Relaxed point defects in TiMoTc2 (Fm-3m)

Each is one defect in a periodic cell, named by the atoms that it adds and removes. Nearby atoms may have rearranged, and its site needn't be the most stable one. Unless it was free, the lattice is the bulk crystal's, which may come from another functional.

One interstitial H atom (HMo8Tc16Ti8), relaxed in r2SCAN with the lattice free:
33
Lattice="0.0047 -6.2035 -6.2082 -6.2038 -6.1988 0 -0.0046 6.2035 -6.2082" pbc="T T T"
Tc -4.673 -4.644 -10.884
Tc -1.562 -1.554 -10.886
Mo -3.117 -3.106 -9.341
Mo -0.01 0 -9.339
Tc -4.661 -7.752 -7.781
Tc -1.56 -4.653 -7.781
Tc -4.66 -4.644 -7.784
Tc -1.562 -1.569 -7.838
Tc -4.668 -1.545 -7.782
Tc -1.569 1.556 -7.785
Mo -6.194 -9.322 -6.227
Ti -3.104 -9.287 -6.227
Ti -6.154 -6.159 -6.227
Mo -3.101 -6.199 -6.227
Ti -0.024 -6.205 -6.227
Ti -3.124 -3.106 -6.227
H -1.574 -0.885 -6.227
Mo -3.195 0.059 -6.227
Mo -0.017 3.112 -6.227
Tc -4.661 -7.752 -4.674
Tc -1.56 -4.653 -4.674
Tc -4.66 -4.644 -4.67
Tc -4.668 -1.545 -4.673
Tc -1.569 1.556 -4.67
Tc -1.562 -1.569 -4.617
Ti -3.114 -6.202 -3.129
Mo -3.117 -3.106 -3.114
Ti -0.007 -3.107 -3.113
Ti -3.118 0.002 -3.117
Mo -0.01 0 -3.116
Ti -0.012 3.096 -3.133
Tc -4.673 -4.644 -1.571
Tc -1.562 -1.554 -1.569
